Relaxed surfaces of LiTiW3N16Si8 (P63/mmc)

Miller indices refer to the conventional cell with roughly a = 5.8 Å, c = 20.9 Å. A slab's termination, or an adsorbate's site, needn't be the most stable one. Unless it was free, the lattice is the bulk crystal's, which may come from another functional.

A (10-12) slab (6 Li, 96 N, 48 Si, 6 Ti and 18 W atoms), relaxed in r2SCAN with the first 86 atoms held:
174
Lattice="5.7844 0 0 0 23.2446 0 0 0 29.8712" pbc="T T F"
N 0 16.023 11.714
N 2.892 16.077 11.724
W 1.445 14.554 11.923
W 4.339 14.554 11.923
N 1.467 22.264 11.89
N 4.318 22.264 11.89
Si 1.456 11.185 12.169
Si 4.329 11.185 12.169
Si 0 17.567 12.423
N 1.459 4.044 12.461
N 4.326 4.044 12.461
Si 2.892 17.646 12.473
N 0 10.287 12.633
N 0 6.447 12.676
N 2.892 6.481 12.718
N 2.892 10.32 12.675
N 1.433 12.723 12.89
N 4.351 12.723 12.89
Si 0 22.366 12.878
Si 2.892 22.445 12.928
Si 1.436 5.582 13.182
Si 4.348 5.582 13.182
W 1.447 2.213 13.428
W 4.337 2.213 13.428
N 1.425 17.748 13.461
N 4.359 17.748 13.461
N 0 0.691 13.627
N 2.892 0.744 13.637
N 1.433 14.953 13.955
N 4.351 14.953 13.955
W 0 13.476 14.181
Ti 2.892 13.475 14.182
N 0 21.169 14.183
N 2.892 21.222 14.182
Si 0 10.024 14.384
Si 2.892 10.113 14.414
N 0 3.015 14.737
N 2.892 2.974 14.701
Si 1.456 16.48 14.699
Si 4.329 16.48 14.699
N 1.467 5.416 14.946
N 4.318 5.416 14.946
Li 2.892 7.304 14.936
N 1.467 9.192 14.925
N 4.318 9.192 14.925
Li 0 18.926 14.936
N 0 11.593 15.134
N 2.892 11.634 15.17
Si 1.456 21.373 15.173
Si 4.329 21.373 15.173
Si 2.892 4.495 15.457
Si 0 4.584 15.487
W 0 1.132 15.69
Ti 2.892 1.133 15.689
N 2.892 16.63 15.689
N 0 16.684 15.689
N 1.433 22.9 15.917
N 4.351 22.9 15.917
N 0 13.917 16.244
N 2.892 13.864 16.235
W 1.447 12.395 16.443
W 4.337 12.395 16.443
N 1.425 20.104 16.41
N 4.359 20.104 16.41
Si 1.436 9.026 16.689
Si 4.348 9.026 16.689
Si 2.892 15.408 16.943
N 1.433 1.885 16.981
N 4.351 1.885 16.981
Si 0 15.487 16.994
N 0 4.321 17.238
N 2.892 4.288 17.196
N 2.892 8.127 17.153
N 0 8.161 17.195
N 1.459 10.564 17.41
N 4.326 10.564 17.41
Si 2.892 20.207 17.398
Si 0 20.286 17.448
Si 1.456 3.423 17.702
Si 4.329 3.423 17.702
W 1.445 0.054 17.949
W 4.339 0.054 17.949
N 1.467 15.589 17.981
N 4.318 15.589 17.981
N 2.892 21.776 18.147
N 0 21.83 18.157
N 1.45 1.097 7.449
N 4.334 1.097 7.449
Si 1.458 13.37 7.876
Si 4.326 13.37 7.876
N 0 12.462 8.148
Si 2.892 1.138 8.196
Si 0 1.21 8.187
N 2.892 12.425 8.156
N 1.468 14.918 8.354
N 4.317 14.918 8.354
N 0 2.989 8.908
W 1.487 4.298 9.042
W 4.298 4.298 9.042
N 2.892 2.866 9.087
Ti 0 15.761 9.549
N 1.49 17.147 9.529
N 4.295 17.147 9.529
W 2.892 15.751 9.575
N 2.892 0.051 9.718
N 0 0.174 9.708
Si 2.892 12.21 9.921
Si 0 12.269 9.938
N 0 5.249 9.996
N 2.892 5.238 10.169
Si 1.463 18.676 10.216
Si 4.321 18.676 10.216
Li 0 9.104 10.285
N 1.434 11.393 10.418
N 4.351 11.393 10.418
N 1.41 7.642 10.546
N 4.375 7.642 10.546
Li 2.892 21.171 10.519
Si 1.438 0.282 10.609
Si 4.347 0.282 10.609
N 0 13.84 10.614
N 2.892 13.83 10.59
Si 0 6.823 10.928
Si 2.892 6.994 10.958
Ti 0 3.285 11.19
W 2.892 3.305 11.177
N 0 18.822 11.203
N 2.892 18.897 11.265
N 1.462 1.837 11.395
N 4.322 1.837 11.395
N 1.462 12.771 18.476
N 4.322 12.771 18.476
N 2.892 18.956 18.606
Ti 0 11.323 18.681
W 2.892 11.303 18.694
N 0 19.031 18.668
Si 2.892 7.614 18.914
Si 0 7.785 18.943
N 0 0.768 19.258
N 2.892 0.778 19.281
N 1.41 6.966 19.325
N 4.375 6.966 19.325
Si 1.438 14.326 19.262
Si 4.347 14.326 19.262
Li 2.892 16.682 19.353
N 1.434 3.215 19.453
N 4.351 3.215 19.453
Li 0 5.504 19.586
N 2.892 9.37 19.702
Si 1.463 19.176 19.655
Si 4.321 19.176 19.655
Si 0 2.339 19.934
N 0 9.359 19.875
Si 2.892 2.398 19.95
N 0 14.434 20.163
N 2.892 14.557 20.153
N 1.49 20.706 20.342
N 4.295 20.706 20.342
Ti 0 22.092 20.322
W 2.892 22.102 20.297
W 1.487 10.31 20.829
W 4.298 10.31 20.829
N 2.892 11.742 20.784
N 0 11.619 20.963
N 1.468 22.934 21.517
N 4.317 22.934 21.517
N 0 2.146 21.724
N 2.892 2.183 21.715
Si 0 13.398 21.684
Si 2.892 13.47 21.675
Si 1.458 1.238 21.995
Si 4.326 1.238 21.995
N 1.45 13.511 22.422
N 4.334 13.511 22.422

A (11-23) slab (8 Li, 128 N, 64 Si, 8 Ti and 24 W atoms), relaxed in r2SCAN with the first 101 atoms held:
232
Lattice="10.0189 0 0 5.0094 22.6984 0 0 0 26.8421" pbc="T T F"
Si 3.34 7.642 11.237
N 1.67 0.509 11.416
N 6.655 0.464 11.398
W 4.175 4.292 11.418
W 9.185 4.293 11.416
N 6.679 8.077 11.417
N 11.665 8.121 11.435
N 5.832 11.821 11.379
N 10.842 11.806 11.417
Ti 8.349 15.642 11.417
W 13.36 15.642 11.417
N 10.842 19.478 11.416
N 5.832 19.462 11.454
Si 8.349 0.943 11.596
Si 3.328 1.029 11.631
Si 4.169 12.374 11.64
Si 9.178 12.382 11.622
N 5.837 5.429 11.901
N 10.846 5.439 11.877
N 6.665 16.783 11.889
N 11.689 16.832 11.909
Li 10.019 9.691 12.085
N 8.349 2.55 12.261
N 3.354 2.599 12.281
N 9.191 13.943 12.292
N 4.182 13.953 12.269
Si 5.85 7.008 12.529
Si 10.859 7 12.547
Si 6.69 18.353 12.538
Si 11.689 18.439 12.574
N 8.373 11.261 12.734
N 9.196 22.618 12.715
Ti 1.67 3.74 12.753
W 6.678 3.74 12.753
N 4.186 7.56 12.791
N 9.196 7.576 12.753
N 3.34 11.305 12.753
W 5.844 15.089 12.752
W 10.853 15.089 12.754
N 8.349 18.873 12.753
N 13.382 18.917 12.772
N 14.205 22.602 12.753
Si 6.679 11.739 12.932
Si 0.841 0.48 12.959
Si 5.85 0.472 12.977
Si 11.7 11.825 12.968
N 3.354 4.881 13.225
N 8.349 4.93 13.245
N 4.182 16.235 13.213
N 9.191 16.226 13.237
Li 5.009 20.487 13.421
N 0.828 2.041 13.629
N 5.837 2.051 13.605
N 6.679 13.346 13.597
N 11.674 13.395 13.617
Si 3.328 6.451 13.874
Si 8.349 6.537 13.91
Si 4.169 17.797 13.883
Si 9.178 17.804 13.866
W 4.175 3.188 14.088
W 9.185 3.187 14.09
N 1.67 6.971 14.09
N 6.655 7.016 14.108
N 5.832 10.7 14.09
N 10.842 10.716 14.051
Ti 3.34 14.536 14.089
W 8.35 14.536 14.089
N 5.832 18.373 14.089
N 10.842 18.357 14.127
N 6.655 22.057 14.07
N 11.689 22.101 14.089
Si 4.169 11.276 14.295
Si 9.178 11.269 14.313
Si 8.349 22.536 14.268
Si 13.347 22.621 14.304
N 5.837 4.333 14.55
N 10.846 4.324 14.573
N 6.679 15.726 14.582
N 11.674 15.678 14.561
Li 5.009 8.585 14.757
N 3.34 1.444 14.933
N 9.191 12.847 14.942
N 8.364 1.493 14.953
N 4.182 12.837 14.965
Si 5.85 5.895 15.22
Si 10.859 5.902 15.202
Si 11.7 17.248 15.211
Si 6.679 17.333 15.246
W 1.669 2.634 15.425
Ti 6.679 2.634 15.425
N 4.186 6.471 15.425
N 3.363 10.155 15.407
N 8.349 10.199 15.425
W 5.844 13.983 15.426
W 10.853 13.984 15.425
N 8.373 17.812 15.444
N 13.358 17.768 15.426
N 9.196 21.496 15.426
N 14.205 21.512 15.388
N 9.196 6.455 15.463
Si 11.689 10.634 15.605
N 4.153 1.916 7.427
N 9.184 2.014 7.432
N 3.322 13.378 7.439
N 8.335 13.426 7.42
Si 5.6 2.553 7.802
Si 0.6 2.624 7.878
Si 6.886 13.988 7.871
Si 11.889 13.968 7.876
N 5.768 4.199 8.005
N 10.858 4.251 8.182
N 6.636 15.608 8.22
N 11.648 15.571 8.215
N 1.661 1.583 8.762
N 6.664 1.587 8.755
W 4.534 5.364 8.825
N 5.84 12.943 8.759
N 10.843 12.93 8.774
Ti 13.107 16.709 8.775
Si 3.323 2.08 8.857
Si 8.337 2.093 8.868
W 9.446 5.447 8.864
Si 4.175 13.434 8.868
Si 9.177 13.464 8.861
W 8.046 16.847 8.896
N 5.791 6.756 9.049
N 10.834 6.647 9.196
N 11.674 17.956 9.181
N 6.705 18.032 9.286
Li 8.588 21.827 9.444
N 9.22 15.133 9.492
Li 14.499 21.487 9.47
N 3.336 3.719 9.553
N 8.352 3.713 9.553
Li 3.137 10.237 9.588
N 4.183 15.068 9.565
Si 10.809 8.319 9.84
Si 6.68 19.801 9.846
W 1.745 4.894 10.016
W 10.839 16.219 10.04
N 4.136 1.036 10.087
N 9.181 0.995 10.077
Ti 6.719 4.827 10.059
Si 5.636 8.069 10.059
N 3.334 12.364 10.099
N 8.365 12.466 10.108
W 5.805 16.209 10.087
Si 11.884 19.334 10.068
N 8.329 20.129 10.179
N 13.348 20.065 10.166
Si 5.829 1.519 10.302
Si 0.824 1.552 10.307
N 4.168 8.752 10.252
N 9.245 8.771 10.272
Si 6.688 12.877 10.295
Si 11.676 12.858 10.295
N 9.221 17.439 10.391
N 3.353 6.021 10.526
N 8.383 6.032 10.47
N 4.181 17.359 10.487
N 5.842 3.136 10.935
N 0.835 3.177 10.889
N 6.653 14.514 10.923
N 11.683 14.49 10.942
Si 8.389 7.677 11.156
Si 4.201 18.998 11.162
Si 9.142 19.085 11.169
Si 10.857 21.953 15.648
Si 6.67 10.632 15.677
Si 5.861 21.993 15.697
N 3.338 3.792 15.91
N 8.38 3.774 15.921
N 4.163 15.101 15.949
N 9.187 15.127 15.915
N 0.815 0.932 16.345
N 11.68 12.25 16.285
N 5.839 0.871 16.354
N 6.628 12.243 16.396
Si 8.34 5.399 16.548
Si 4.197 16.736 16.54
Si 9.183 16.743 16.534
Si 3.346 5.421 16.551
N 5.78 9.513 16.559
N 10.867 9.567 16.639
N 1.658 5.904 16.746
N 6.672 5.858 16.731
N 11.717 20.907 16.681
N 6.681 20.951 16.697
W 4.213 2.053 16.816
W 9.208 2.079 16.78
Si 4.368 10.289 16.821
Si 9.393 10.289 16.8
Ti 8.318 13.422 16.811
N 5.857 17.214 16.751
N 10.874 17.258 16.75
Si 13.188 21.63 16.785
Si 8.141 21.666 16.8
W 3.258 13.396 16.856
Li 11.11 19.205 17.204
N 0.823 3.198 17.285
N 5.831 3.224 17.303
Li 11.208 7.807 17.27
N 6.633 14.55 17.316
N 11.678 14.598 17.257
N 8.361 0.345 17.644
N 3.412 0.307 17.723
N 9.22 11.637 17.738
N 4.154 11.642 17.762
W 6.79 1.584 17.991
Si 10.851 4.815 17.98
Si 5.858 4.873 17.973
W 10.656 12.929 18.018
W 5.606 12.958 18.038
Si 6.67 16.219 17.98
Si 11.697 16.224 17.979
Ti 1.954 1.546 18.077
N 9.194 5.348 18.086
N 4.181 5.355 18.073
N 8.355 16.666 18.082
N 13.361 16.704 18.081
N 8.366 2.673 18.619
N 3.399 2.686 18.687
N 4.131 14.041 18.714
N 9.248 14.033 18.741
Si 3.146 4.292 18.977
Si 8.144 4.297 18.982
Si 4.375 15.681 19.01
Si 9.419 15.669 19.008
N 1.695 4.91 19.398
N 6.695 4.882 19.414
N 5.842 16.224 19.43
N 10.859 16.314 19.408

A (11-21) slab (8 Li, 128 N, 64 Si, 8 Ti and 24 W atoms), relaxed in r2SCAN with the first 87 atoms held:
232
Lattice="10.0189 0 0 5.0094 21.1731 0 0 0 25.9887" pbc="T T F"
W 4.175 4.602 10.95
W 9.185 4.602 10.952
Ti 8.349 15.188 10.951
W 13.36 15.188 10.951
N 5.837 5.827 11.108
N 10.846 5.824 11.133
N 6.665 16.412 11.12
N 11.689 16.464 11.127
Si 10.859 7.51 11.343
Si 5.85 7.507 11.362
N 4.186 8.116 11.415
Si 6.69 18.095 11.352
Si 11.689 18.187 11.365
N 8.349 18.653 11.429
N 13.382 18.7 11.436
N 9.196 8.111 11.456
Li 5.009 20.383 11.668
N 1.646 0.893 11.9
N 6.679 0.94 11.906
N 5.832 11.482 11.879
N 10.842 11.476 11.92
Si 3.34 1.406 11.97
Si 8.338 1.498 11.983
Si 4.169 12.083 11.993
Si 9.178 12.086 11.973
N 3.34 3.129 12.208
N 8.364 3.181 12.215
N 4.182 13.769 12.203
N 9.191 13.766 12.228
W 1.669 4.404 12.384
Ti 6.679 4.404 12.384
W 5.844 14.991 12.383
W 10.853 14.991 12.385
N 4.182 16.216 12.54
N 8.364 5.628 12.553
N 3.34 5.68 12.56
N 9.191 16.213 12.565
Si 8.338 7.311 12.785
Si 3.34 7.403 12.797
Si 9.178 17.899 12.775
Si 14.188 17.896 12.794
N 5.832 18.505 12.848
N 6.679 7.868 12.862
N 11.665 7.916 12.868
N 10.842 18.5 12.889
Li 10.019 9.599 13.1
N 9.196 0.698 13.312
N 3.34 11.329 13.339
N 8.373 11.282 13.332
N 4.186 0.692 13.353
Si 0.841 1.299 13.425
Si 5.85 1.302 13.406
Si 6.679 11.795 13.403
Si 11.7 11.887 13.416
N 0.828 2.985 13.635
N 6.679 13.518 13.641
N 11.674 13.57 13.648
N 5.837 2.982 13.66
W 4.175 4.207 13.817
W 9.185 4.207 13.815
W 8.35 14.793 13.816
Ti 13.358 14.793 13.816
N 5.837 5.429 13.998
N 10.846 5.432 13.973
N 11.674 16.017 13.985
N 6.679 16.069 13.992
Si 5.85 7.115 14.208
Si 10.859 7.112 14.227
Si 11.7 17.7 14.217
Si 6.679 17.792 14.23
N 4.186 7.716 14.321
N 9.196 7.721 14.28
N 8.373 18.305 14.301
N 13.358 18.257 14.294
Li 10.019 19.988 14.533
N 10.842 11.087 14.744
N 1.67 0.545 14.771
N 6.655 0.498 14.765
Si 8.349 1.011 14.836
Si 3.328 1.103 14.848
N 5.832 11.081 14.785
Si 4.169 11.691 14.839
Si 9.178 11.688 14.858
N 8.349 2.733 15.073
N 3.354 2.786 15.08
N 4.182 13.371 15.093
N 9.191 13.374 15.068
N 4.2 1.395 7.694
N 9.174 1.373 7.669
N 10.814 3.726 7.737
Li 8.06 9.874 7.711
N 8.278 11.884 7.713
N 3.325 12.053 7.652
N 5.851 3.773 7.795
N 11.597 14.333 7.787
Li 8.957 20.675 7.78
Si 0.593 2.085 7.9
Si 6.853 12.664 7.943
Si 11.882 12.714 7.925
N 6.681 14.321 7.87
Si 5.641 2.137 7.964
N 10.782 6.383 8.07
Ti 13.06 15.57 8.108
N 11.6 16.865 8.126
W 9.464 5.01 8.191
W 4.456 5.124 8.179
N 5.837 6.348 8.213
W 8.254 15.559 8.203
N 6.66 16.832 8.211
Si 5.836 8.152 8.396
N 8.313 19.135 8.63
N 13.348 19.108 8.622
Si 10.643 7.916 8.696
N 4.249 8.64 8.718
N 9.193 8.665 8.702
Si 6.839 18.414 8.703
Si 11.892 18.382 8.698
N 1.67 1.349 9.045
Si 4.153 12.441 9.037
N 6.672 1.319 9.063
Si 8.353 1.764 9.056
Si 3.331 1.889 9.073
N 5.818 11.877 9.091
N 10.851 11.89 9.061
Si 9.178 12.371 9.066
N 3.362 3.613 9.263
N 8.349 3.559 9.321
N 9.187 14.121 9.261
N 4.189 14.183 9.291
W 6.77 4.84 9.444
Ti 1.698 4.802 9.478
W 5.819 15.384 9.495
W 10.805 15.393 9.454
N 3.388 6.048 9.589
N 4.191 16.604 9.628
N 9.182 16.651 9.626
N 8.359 6.082 9.676
Si 3.392 7.802 9.842
Si 14.17 18.346 9.846
Si 8.323 7.883 9.919
Si 9.178 18.384 9.886
N 11.709 8.234 10
N 5.825 18.88 10.036
N 10.842 18.878 10
N 6.672 8.309 10.059
Li 4.891 9.945 10.187
N 4.155 1.147 10.481
N 9.189 1.113 10.519
N 3.371 11.71 10.494
N 8.352 11.734 10.507
Si 0.831 1.675 10.557
Si 5.827 1.657 10.57
Si 11.7 12.181 10.56
Si 6.693 12.253 10.579
N 5.846 3.392 10.716
N 0.848 3.381 10.765
N 11.688 13.938 10.772
N 6.647 13.968 10.76
Ti 1.671 4.013 15.262
W 6.699 3.998 15.288
W 5.851 14.594 15.255
W 10.847 14.598 15.25
N 3.377 5.228 15.443
N 8.354 5.258 15.435
N 9.169 15.814 15.444
N 4.167 15.81 15.479
Si 3.323 6.946 15.629
Si 8.339 7.019 15.645
Si 4.185 17.541 15.632
Si 9.184 17.52 15.642
N 6.643 7.484 15.715
N 11.686 7.463 15.695
N 5.858 18.053 15.716
N 10.841 18.1 15.676
Li 5.167 9.172 16.053
N 4.195 0.313 16.163
N 9.196 0.322 16.199
N 3.336 10.907 16.176
N 8.338 10.961 16.21
Si 0.841 0.811 16.318
Si 11.666 11.33 16.306
Si 6.666 11.419 16.343
Si 5.869 0.844 16.357
N 11.678 13.126 16.512
N 0.841 2.545 16.588
N 5.834 2.584 16.591
N 6.619 13.155 16.629
W 4.207 3.807 16.71
Ti 8.319 14.379 16.748
W 9.237 3.802 16.75
W 13.262 14.389 16.782
N 5.837 5.005 16.928
N 10.852 5.067 16.911
N 11.673 15.668 16.864
N 6.619 15.6 16.964
N 4.2 7.315 17.12
N 9.187 7.306 17.136
Si 6.67 17.345 17.132
Si 11.671 17.456 17.136
N 13.354 17.899 17.131
Si 5.863 6.744 17.177
Si 10.868 6.837 17.153
N 8.338 17.842 17.154
Si 3.179 0.779 17.494
Si 8.147 0.814 17.504
N 5.762 10.565 17.474
N 10.857 10.593 17.547
Si 9.417 11.339 17.519
Si 4.335 11.353 17.511
N 1.707 0.053 17.568
N 6.696 0.078 17.577
N 3.355 2.359 17.982
W 1.776 3.653 18.002
W 5.579 14.214 18.041
W 10.668 14.203 18.014
N 8.44 2.329 18.082
Ti 6.988 3.631 18.113
N 4.137 12.898 18.106
N 9.231 12.893 18.082
N 3.365 4.861 18.324
Si 3.146 6.524 18.266
Si 8.167 6.493 18.279
Si 4.332 17.127 18.293
Si 9.419 17.083 18.289
N 8.446 4.869 18.415
N 9.219 15.443 18.43
N 4.138 15.476 18.447
N 11.718 7.194 18.542
N 5.805 17.83 18.511
N 10.847 17.818 18.529
Li 6.112 19.718 18.495
N 6.701 7.147 18.552

A (11-22) slab (8 Li, 128 N, 64 Si, 8 Ti and 24 W atoms), relaxed in r2SCAN with the first 88 atoms held:
232
Lattice="10.0189 0 0 0 21.7576 0 0 0 25.8924" pbc="T T F"
Si 8.338 6.346 10.938
Si 6.69 17.224 10.938
Si 3.34 6.435 10.963
Si 1.67 17.314 10.963
N 1.646 6.934 11.101
N 6.679 6.888 11.088
N 3.363 17.813 11.101
N 8.349 17.767 11.088
N 0.828 1.945 11.212
N 5.837 1.939 11.236
N 4.182 12.824 11.212
N 9.191 12.817 11.236
W 4.175 3.132 11.553
W 9.185 3.133 11.551
Li 0 8.572 11.552
W 0.834 14.011 11.553
W 5.844 14.012 11.551
Li 5.009 19.451 11.552
N 0.828 4.327 11.868
N 5.837 4.32 11.893
N 4.182 15.206 11.868
N 9.191 15.199 11.893
N 8.373 10.21 12.004
N 3.34 10.256 12.017
N 1.67 21.135 12.017
N 6.655 21.089 12.004
Si 6.679 10.709 12.142
Si 8.349 21.588 12.142
Si 1.681 10.799 12.166
Si 3.328 21.677 12.166
Si 0.841 5.959 12.342
Si 5.85 5.964 12.323
Si 4.169 16.837 12.342
Si 9.178 16.843 12.323
N 4.186 6.544 12.514
N 9.196 6.555 12.475
N 0.823 17.423 12.514
N 5.832 17.434 12.475
N 8.349 1.507 12.604
N 3.354 1.558 12.618
N 1.655 12.436 12.618
N 6.679 12.385 12.604
Ti 1.67 2.748 12.946
W 6.678 2.748 12.946
Ti 3.34 13.627 12.946
W 8.35 13.627 12.946
N 3.354 3.939 13.275
N 8.349 3.99 13.289
N 1.655 14.818 13.275
N 6.679 14.869 13.289
N 0.823 9.831 13.378
N 5.832 9.82 13.418
N 4.186 20.71 13.378
N 9.196 20.699 13.418
Si 4.169 10.417 13.551
Si 9.178 10.411 13.57
Si 0.841 21.295 13.551
Si 5.85 21.29 13.57
Si 3.328 5.577 13.726
Si 1.681 16.456 13.726
Si 8.349 5.666 13.751
Si 6.679 16.545 13.751
N 1.67 6.119 13.876
N 6.655 6.166 13.889
N 3.34 16.998 13.876
N 8.373 17.044 13.889
N 0.828 1.17 14.024
N 5.837 1.176 14
N 4.182 12.049 14.024
N 9.191 12.055 14
W 4.175 2.364 14.339
W 9.185 2.364 14.341
Li 5.009 7.803 14.34
W 0.834 13.243 14.339
W 5.844 13.242 14.341
Li 0 18.682 14.34
N 0.828 3.551 14.681
N 5.837 3.558 14.656
N 4.182 14.43 14.681
N 9.191 14.437 14.656
N 3.363 9.441 14.792
N 8.349 9.487 14.805
N 1.646 20.32 14.792
N 6.679 20.366 14.805
Si 1.67 9.94 14.93
Si 3.34 20.819 14.93
Si 6.69 10.03 14.954
Si 8.338 20.908 14.954
N 3.562 5.28 7.499
N 1.366 16.153 7.504
Ti 1.725 5.038 7.605
N 8.76 5.387 7.551
W 8.158 15.238 7.561
N 6.555 16.386 7.589
Li 5.696 9.102 7.694
N 4.185 0.383 7.868
N 9.241 0.44 7.901
N 5.812 11.137 7.909
N 0.838 11.24 7.868
N 9.155 13.571 7.92
Li 9.15 20.239 7.908
Si 3.49 7.194 7.956
N 1.737 7.025 8.12
Si 9.407 11.907 8.128
Si 5.595 1.114 8.218
Si 0.642 1.205 8.235
N 0.88 2.878 8.179
Si 4.398 11.917 8.241
N 5.805 2.746 8.304
Si 8.236 6.802 8.28
N 6.769 7.522 8.318
Si 1.83 17.579 8.256
Si 6.801 17.889 8.316
N 3.265 18.336 8.266
N 8.304 18.569 8.344
N 4.248 13.559 8.388
W 0.689 14.866 8.672
W 4.281 3.991 8.768
W 9.259 4.003 8.77
W 5.813 14.808 8.777
N 9.094 15.994 9.125
N 1.65 0.212 9.229
N 6.682 0.187 9.232
N 5.74 5.094 9.24
N 8.373 11.075 9.234
N 4.252 15.931 9.203
Si 3.351 0.61 9.285
Si 8.341 0.705 9.319
N 0.771 5.064 9.329
N 3.342 11.002 9.256
Si 1.67 11.49 9.284
Si 6.684 11.515 9.314
Si 0.868 6.763 9.536
Si 5.829 6.787 9.53
Si 4.135 17.606 9.474
Si 9.162 17.706 9.529
N 0.824 18.092 9.639
N 8.396 2.387 9.734
N 4.161 7.261 9.682
N 9.222 7.259 9.695
N 1.661 13.227 9.712
N 5.815 18.167 9.715
N 3.367 2.339 9.758
N 6.656 13.2 9.779
Ti 6.641 3.508 10.099
W 3.346 14.387 10.12
W 1.7 3.5 10.155
Ti 8.312 14.374 10.186
N 8.372 4.704 10.435
N 1.678 15.624 10.433
N 3.322 4.738 10.506
N 6.662 15.581 10.475
N 5.864 10.627 10.638
N 9.162 21.528 10.619
N 0.841 10.617 10.654
N 4.17 21.493 10.656
Si 0.818 0.263 10.779
Si 5.837 0.287 10.77
Si 4.193 11.132 10.783
Si 9.2 11.166 10.775
Si 0.816 5.244 15.109
Si 5.828 5.209 15.118
Si 4.191 16.112 15.113
Si 9.191 16.089 15.122
N 4.168 5.758 15.238
N 0.839 16.64 15.236
N 9.164 5.748 15.254
N 5.866 16.605 15.273
N 8.366 0.794 15.417
N 1.687 11.637 15.386
N 3.332 0.751 15.459
N 6.657 11.672 15.458
Ti 6.717 2.001 15.707
W 3.309 12.875 15.738
W 1.663 1.988 15.772
Ti 8.387 12.867 15.794
N 8.373 3.176 16.113
N 1.642 14.037 16.134
N 3.348 3.148 16.181
N 0.848 9.114 16.21
N 5.807 9.117 16.197
N 6.632 13.988 16.158
N 9.213 19.965 16.177
N 4.185 20.041 16.253
Si 4.141 9.612 16.357
Si 9.2 9.588 16.362
Si 5.866 20.427 16.364
Si 0.875 20.526 16.418
Si 3.339 4.885 16.608
Si 8.344 4.86 16.579
N 1.668 5.373 16.637
N 4.238 11.311 16.564
Si 6.687 15.67 16.573
Si 1.658 15.765 16.607
N 0.757 0.444 16.689
N 6.656 5.3 16.658
N 9.288 11.281 16.652
N 3.359 16.163 16.664
N 8.347 16.189 16.66
N 5.934 0.381 16.767
W 9.215 1.567 17.115
W 0.729 12.384 17.124
W 5.77 12.372 17.122
W 4.32 1.509 17.221
N 0.762 2.816 17.504
N 6.724 19.564 17.548
N 8.259 8.853 17.574
Si 6.793 9.573 17.612
N 9.223 13.629 17.588
N 1.744 19.796 17.627
Si 8.227 20.244 17.576
Si 3.18 20.554 17.637
Si 0.611 4.459 17.651
N 4.129 13.497 17.714
Si 4.367 15.17 17.658
Si 9.433 15.261 17.675
Si 5.621 4.468 17.765
N 3.272 9.35 17.772
Si 1.52 9.181 17.936
N 5.874 2.804 17.973
N 4.172 5.135 18.024
N 9.216 5.238 17.984
N 5.788 15.935 17.991
N 0.825 15.993 18.024
Li 5.879 17.894 17.984
Li 9.332 7.273 18.198
W 6.87 1.138 18.331
N 6.269 10.988 18.342
Ti 3.285 11.337 18.287
N 8.473 21.747 18.304
N 3.644 0.222 18.388
N 1.447 11.095 18.393
